Relaxed structures: Pm-3m LuPd(110) on P42/mnm IrO2(110)

6 cells of LuPd(110) on 5 of IrO2(110), with [001] along [1-11]; the film is strained by +4.1% and −1.9% in the plane and −1.1% along its normal. The learned potential PET-MAD placed the film on the substrate, for up to three pairs of terminations. DFT then relaxed up to 6 Å on each side of the interface, with the rest of the substrate held and the rest of the film rigid, and the same atoms of each slab alone.

The interface (40 Ir, 30 Lu, 80 O and 30 Pd atoms), relaxed in r2SCAN+rVV10:
180
Lattice="3.1588 6.3217 0 -12.6354 6.3217 0 0 0 36" pbc="T T F"
O 0 0.019 6.511
O -9.477 6.34 6.511
O -6.318 6.34 6.511
O -3.159 6.34 6.511
O 0 6.34 6.511
O -1.579 1.975 7.624
O -7.897 4.38 7.619
O -4.738 4.38 7.619
O -1.579 4.38 7.619
O 1.58 4.38 7.619
O -11.056 8.297 7.624
O -7.897 8.297 7.624
O -4.738 8.297 7.624
O -1.579 8.297 7.624
O -7.897 10.702 7.619
Ir -6.318 3.179 7.745
Ir -3.159 3.179 7.745
Ir 0 3.179 7.745
Ir -11.056 6.339 7.659
Ir -7.897 6.339 7.659
Ir -4.738 6.339 7.659
Ir -1.579 6.339 7.659
Ir 1.58 6.339 7.659
Ir -9.477 9.5 7.745
Ir -6.318 9.5 7.745
O -0.001 0.012 8.91
O -9.477 6.334 8.91
O -6.318 6.334 8.91
O -3.159 6.334 8.91
O -0.001 6.334 8.91
O -3.159 3.142 9.662
O 0 3.142 9.662
O -9.477 9.464 9.662
O -6.318 9.464 9.662
O -3.159 9.464 9.662
O -7.897 5.105 10.848
O -4.738 5.105 10.848
O -1.579 5.105 10.848
O 1.58 5.105 10.848
O -7.897 11.427 10.848
O -1.58 1.211 10.857
Ir -4.739 3.159 10.86
Ir -1.58 3.159 10.86
Ir 1.579 3.159 10.86
Ir -9.476 6.32 10.855
Ir -6.317 6.32 10.855
Ir -3.159 6.32 10.855
Ir 0 6.32 10.855
Ir 3.159 6.32 10.855
O -11.057 7.533 10.857
O -7.898 7.533 10.857
O -4.739 7.533 10.857
O -1.58 7.533 10.857
Ir -7.897 9.48 10.86
Ir -4.738 9.48 10.86
O -6.318 3.161 12.079
O -3.159 3.161 12.079
O 0 3.161 12.079
O -9.477 9.483 12.079
O -6.318 9.483 12.079
O 0 0 12.822
O -9.476 6.322 12.822
O -6.318 6.322 12.822
O -3.159 6.322 12.822
O 0 6.322 12.822
O -1.58 1.955 14.038
Ir -6.306 3.169 14.028
Ir -3.163 3.164 14.028
Ir 0.002 3.167 14.022
O -7.892 4.378 14.034
O -4.729 4.378 14.021
O -1.581 4.377 14.037
O 1.579 4.379 14.017
Ir -7.898 6.328 14.049
Ir -4.731 6.326 14.047
Ir -1.582 6.326 14.043
Ir 1.582 6.329 14.042
O -11.064 8.277 14.019
O -7.901 8.277 14.034
O -4.734 8.277 14.037
O -1.579 8.275 14.023
Ir -9.486 9.486 14.022
Ir -6.317 9.489 14.007
O -7.899 10.7 14.033
Ir -11.063 6.329 14.05
O 0.001 6.333 15.208
O 0.005 0.011 15.287
O -6.288 6.292 15.253
O -3.168 6.338 15.286
O -9.505 6.368 15.26
O -6.316 9.492 15.932
O -6.267 3.192 15.982
O -3.176 3.16 15.977
O 0.012 3.166 15.962
O -9.523 9.481 15.967
Ir -1.575 3.166 17.134
Ir -7.908 9.435 17.1
Ir -4.732 9.591 17.107
Ir -4.709 3.168 17.223
Ir 1.548 3.207 17.201
O -7.884 5.178 17.191
O -7.918 7.533 17.23
O -1.61 5.139 17.273
O 1.549 5.135 17.278
Ir -0.016 6.332 17.342
Ir -6.35 6.422 17.346
O -1.562 7.553 17.296
O -1.573 1.211 17.356
Ir -9.453 6.292 17.367
Ir -3.169 6.393 17.426
O -7.895 11.395 17.416
Ir -9.484 12.625 17.44
O -4.755 5.159 17.48
O -11.056 7.544 17.496
O -4.745 7.639 17.465
O -6.328 9.528 18.43
O -0.069 3.189 18.536
O -6.351 3.257 18.493
O -9.457 9.491 18.475
O -3.038 3.215 18.586
Lu -2.13 1.421 19.41
Lu -1.258 4.802 19.357
Lu -5.663 5.005 19.504
Lu -10.173 7.786 19.516
Lu -4.716 8.465 19.522
Lu -7.953 10.658 19.48
Pd -8.541 5.174 20.17
Pd -7.293 7.721 20.232
Pd -3.324 6.307 20.293
Pd -12.493 6.515 20.283
Pd -4.618 2.496 20.442
Pd 1.4 4.124 20.395
Pd -6.701 3.768 22.229
Pd -9.204 9.129 22.241
Lu 0.477 2.306 22.264
Lu -3.74 4.308 22.308
Lu -6.366 9.618 22.331
Pd -2.428 1.762 22.427
Pd -0.833 4.84 22.394
Lu 2.064 5.472 22.44
Lu -7.948 6.441 22.391
Pd -5.066 7.005 22.434
Pd -10.816 5.924 22.454
Lu -2.161 7.44 22.453
Pd -0.314 0.667 24.722
Pd -4.525 2.774 24.722
Lu -1.63 3.301 24.722
Pd 1.266 3.828 24.722
Pd -8.737 4.881 24.722
Lu -5.841 5.408 24.722
Pd -2.946 5.935 24.722
Lu -0.05 6.462 24.722
Lu -10.053 7.516 24.722
Pd -7.158 8.042 24.722
Lu -4.262 8.569 24.722
Lu -8.474 10.676 24.722
Lu 0.475 2.249 27.047
Lu -3.737 4.357 27.047
Lu 2.054 5.41 27.047
Lu -7.949 6.464 27.047
Lu -2.158 7.518 27.047
Lu -6.369 9.625 27.047
Pd -2.421 1.722 27.175
Pd -6.633 3.829 27.175
Pd -0.841 4.882 27.175
Pd -10.844 5.936 27.175
Pd -5.053 6.99 27.175
Pd -9.265 9.097 27.175
Pd -0.317 0.677 29.221
Pd -4.529 2.784 29.221
Pd 1.263 3.837 29.221
Pd -8.74 4.891 29.221
Pd -2.949 5.945 29.221
Pd -7.161 8.052 29.221
Lu -1.63 3.308 29.505
Lu -5.842 5.416 29.505
Lu -0.051 6.469 29.505
Lu -10.054 7.523 29.505
Lu -4.263 8.576 29.505
Lu -8.474 10.684 29.505

The strained slab of Pm-3m LuPd(110) alone (30 Lu and 30 Pd atoms), relaxed in r2SCAN+rVV10:
60
Lattice="3.1588 6.3217 0 -12.6354 6.3217 0 0 0 23.04" pbc="T T F"
Lu -1.585 3.438 6.802
Lu -5.796 5.545 6.802
Lu -0.005 6.599 6.802
Lu -10.008 7.653 6.802
Lu -4.217 8.707 6.802
Lu -8.429 10.813 6.802
Pd -0.269 0.804 7.083
Pd -4.481 2.911 7.083
Pd 1.311 3.965 7.083
Pd -8.692 5.019 7.083
Pd -2.901 6.072 7.083
Pd -7.113 8.179 7.083
Pd -2.375 1.856 9.126
Pd -6.587 3.964 9.125
Pd -0.795 5.019 9.125
Pd -10.798 6.073 9.125
Pd -5.007 7.126 9.125
Pd -9.22 9.232 9.125
Lu 0.521 2.384 9.208
Lu -3.691 4.491 9.208
Lu 2.101 5.545 9.208
Lu -7.902 6.598 9.208
Lu -2.111 7.652 9.207
Lu -6.324 9.759 9.208
Pd -0.269 0.803 11.521
Pd -4.481 2.911 11.521
Lu -1.585 3.438 11.521
Pd 1.311 3.964 11.521
Pd -8.692 5.018 11.521
Lu -5.797 5.545 11.521
Pd -2.901 6.072 11.521
Lu -0.006 6.598 11.521
Lu -10.008 7.652 11.521
Pd -7.113 8.179 11.521
Lu -4.217 8.706 11.521
Lu -8.429 10.813 11.521
Lu 0.52 2.386 13.846
Lu -3.692 4.493 13.846
Lu 2.099 5.547 13.846
Lu -7.904 6.6 13.846
Lu -2.113 7.654 13.846
Lu -6.325 9.761 13.846
Pd -2.376 1.858 13.974
Pd -6.588 3.965 13.974
Pd -0.797 5.019 13.974
Pd -10.8 6.072 13.974
Pd -5.008 7.126 13.974
Pd -9.22 9.233 13.974
Pd -0.272 0.813 16.02
Pd -4.484 2.92 16.02
Pd 1.307 3.974 16.02
Pd -8.696 5.028 16.02
Pd -2.905 6.081 16.02
Pd -7.116 8.188 16.02
Lu -1.585 3.445 16.304
Lu -5.797 5.552 16.304
Lu -0.006 6.606 16.304
Lu -10.009 7.659 16.304
Lu -4.218 8.713 16.304
Lu -8.43 10.82 16.304
